Relaxed crystal structures

Na3TbCl6 (R3), relaxed in r2SCAN:
{"group": "R3", "cell": {"a": 6.954, "c": 18.74}, "sites": [["Tb", "3a", 0, 0, 0], ["Na", "3a", 0, 0, 0.507], ["Na", "3a", 0, 0, 0.3074], ["Na", "3a", 0, 0, 0.8019], ["Cl", "9b", 0.0328, 0.3407, 0.0732], ["Cl", "9b", 0.9958, 0.7001, 0.9099]]}

Cs2LiTbF6 (Fm-3m), relaxed in r2SCAN:
{"group": "Fm-3m", "cell": {"a": 8.812}, "sites": [["Cs", "8c", 0.25, 0.25, 0.25], ["Li", "4a", 0, 0, 0], ["Tb", "4b", 0.5, 0.5, 0.5], ["F", "24e", 0.2503, 0, 0]]}

K3TbCl6 (R3), relaxed in r2SCAN:
{"group": "R3", "cell": {"a": 7.64, "c": 19.495}, "sites": [["Tb", "3a", 0, 0, 0], ["K", "3a", 0, 0, 0.5068], ["K", "3a", 0, 0, 0.2962], ["K", "3a", 0, 0, 0.7886], ["Cl", "9b", 0.0519, 0.3173, 0.0722], ["Cl", "9b", 0.9729, 0.7135, 0.9153]]}

Rb3TbCl6 (R3), relaxed in r2SCAN:
{"group": "R3", "cell": {"a": 7.95, "c": 19.72}, "sites": [["Tb", "3a", 0, 0, 0], ["Rb", "3a", 0, 0, 0.5064], ["Rb", "3a", 0, 0, 0.2883], ["Rb", "3a", 0, 0, 0.7812], ["Cl", "9b", 0.0581, 0.3075, 0.0717], ["Cl", "9b", 0.9638, 0.719, 0.9173]]}

K3TbF6 (R3), relaxed in r2SCAN:
{"group": "R3", "cell": {"a": 6.432, "c": 16.159}, "sites": [["Tb", "3a", 0, 0, 0], ["K", "3a", 0, 0, 0.506], ["K", "3a", 0, 0, 0.2847], ["K", "3a", 0, 0, 0.7795], ["F", "9b", 0.0558, 0.3199, 0.0668], ["F", "9b", 0.9725, 0.7237, 0.9135]]}

Rb2KTbF6 (R3), relaxed in PBEsol:
{"group": "R3", "cell": {"a": 6.578, "c": 16.065}, "sites": [["Tb", "3a", 0, 0, 0], ["K", "3a", 0, 0, 0.5032], ["Rb", "3a", 0, 0, 0.2694], ["Rb", "3a", 0, 0, 0.7686], ["F", "9b", 0.0742, 0.3125, 0.0708], ["F", "9b", 0.9427, 0.7134, 0.9164]]}

Rb3TbF6 (R3), relaxed in r2SCAN:
{"group": "R3", "cell": {"a": 6.727, "c": 16.424}, "sites": [["Tb", "3a", 0, 0, 0], ["Rb", "3a", 0, 0, 0.5058], ["Rb", "3a", 0, 0, 0.2752], ["Rb", "3a", 0, 0, 0.7723], ["F", "9b", 0.0603, 0.3055, 0.0678], ["F", "9b", 0.9633, 0.7284, 0.9167]]}

Na2LiTbCl6 (R3), relaxed in PBEsol:
{"group": "R3", "cell": {"a": 6.809, "c": 18.085}, "sites": [["Tb", "3a", 0, 0, 0], ["Na", "3a", 0, 0, 0.5045], ["Na", "3a", 0, 0, 0.3052], ["Li", "3a", 0, 0, 0.8064], ["Cl", "9b", 0.0045, 0.3405, 0.0706], ["Cl", "9b", 0.0065, 0.7123, 0.9025]]}

RbNa2TbCl6 (R3), relaxed in PBEsol:
{"group": "R3", "cell": {"a": 7.17, "c": 19.114}, "sites": [["Tb", "3a", 0, 0, 0], ["Na", "3a", 0, 0, 0.5126], ["Na", "3a", 0, 0, 0.3088], ["Rb", "3a", 0, 0, 0.7806], ["Cl", "9b", 0.1018, 0.3385, 0.078], ["Cl", "9b", 0.9757, 0.6898, 0.9185]]}

RbNa2TbCl6 (R3), relaxed in PBEsol:
{"group": "R3", "cell": {"a": 7.327, "c": 18.172}, "sites": [["Tb", "3a", 0, 0, 0], ["Na", "3a", 0, 0, 0.4952], ["Rb", "3a", 0, 0, 0.2639], ["Na", "3a", 0, 0, 0.7932], ["Cl", "9b", 0.0392, 0.3224, 0.0763], ["Cl", "9b", 0.92, 0.691, 0.9076]]}

RbK2TbCl6 (R3), relaxed in r2SCAN:
{"group": "R3", "cell": {"a": 7.812, "c": 18.898}, "sites": [["Tb", "3a", 0, 0, 0], ["K", "3a", 0, 0, 0.5025], ["Rb", "3a", 0, 0, 0.2767], ["K", "3a", 0, 0, 0.7814], ["Cl", "9b", 0.0524, 0.3109, 0.0742], ["Cl", "9b", 0.9497, 0.7102, 0.9133]]}

RbK2TbCl6 (R3), relaxed in r2SCAN:
{"group": "R3", "cell": {"a": 7.695, "c": 19.663}, "sites": [["Tb", "3a", 0, 0, 0], ["K", "3a", 0, 0, 0.5079], ["K", "3a", 0, 0, 0.2952], ["Rb", "3a", 0, 0, 0.7808], ["Cl", "9b", 0.0737, 0.3198, 0.073], ["Cl", "9b", 0.9653, 0.7091, 0.9178]]}

CsK2TbCl6 (R3), relaxed in PBEsol:
{"group": "R3", "cell": {"a": 7.655, "c": 19.873}, "sites": [["Tb", "3a", 0, 0, 0], ["K", "3a", 0, 0, 0.5093], ["K", "3a", 0, 0, 0.2965], ["Cs", "3a", 0, 0, 0.7747], ["Cl", "9b", 0.0972, 0.3223, 0.0734], ["Cl", "9b", 0.9596, 0.7058, 0.9203]]}

RbK2TbCl6 (R3), relaxed in r2SCAN:
{"group": "R3", "cell": {"a": 7.741, "c": 38.572}, "sites": [["Tb", "3a", 0, 0, 0], ["Tb", "3a", 0, 0, 0.5026], ["K", "3a", 0, 0, 0.2568], ["K", "3a", 0, 0, 0.7515], ["Rb", "3a", 0, 0, 0.1413], ["Rb", "3a", 0, 0, 0.8872], ["K", "3a", 0, 0, 0.6479], ["K", "3a", 0, 0, 0.396], ["Cl", "9b", 0.9539, 0.6893, 0.0374], ["Cl", "9b", 0.0209, 0.2822, 0.9583], ["Cl", "9b", 0.9188, 0.6779, 0.5384], ["Cl", "9b", 0.0647, 0.2983, 0.4599]]}

Rb3TbF6 (P21/c), relaxed in r2SCAN:
{"group": "P2_1/c", "cell": {"a": 6.568, "b": 6.844, "c": 11.316, "beta": 124.57}, "sites": [["Rb", "2a", 0, 0, 0], ["Rb", "4e", 0.2273, 0.0525, 0.7458], ["Tb", "2d", 0.5, 0, 0.5], ["F", "4e", 0.1839, 0.1764, 0.4523], ["F", "4e", 0.2603, 0.7408, 0.4291], ["F", "4e", 0.393, 0.056, 0.2811]]}

Rb3TbF6 (I4/m), relaxed in r2SCAN:
{"group": "I4/m", "cell": {"a": 6.575, "c": 9.703}, "sites": [["Rb", "2b", 0, 0, 0.5], ["Rb", "4d", 0, 0.5, 0.25], ["Tb", "2a", 0, 0, 0], ["F", "4e", 0, 0, 0.2252], ["F", "8h", 0.1346, 0.6962, 0]]}
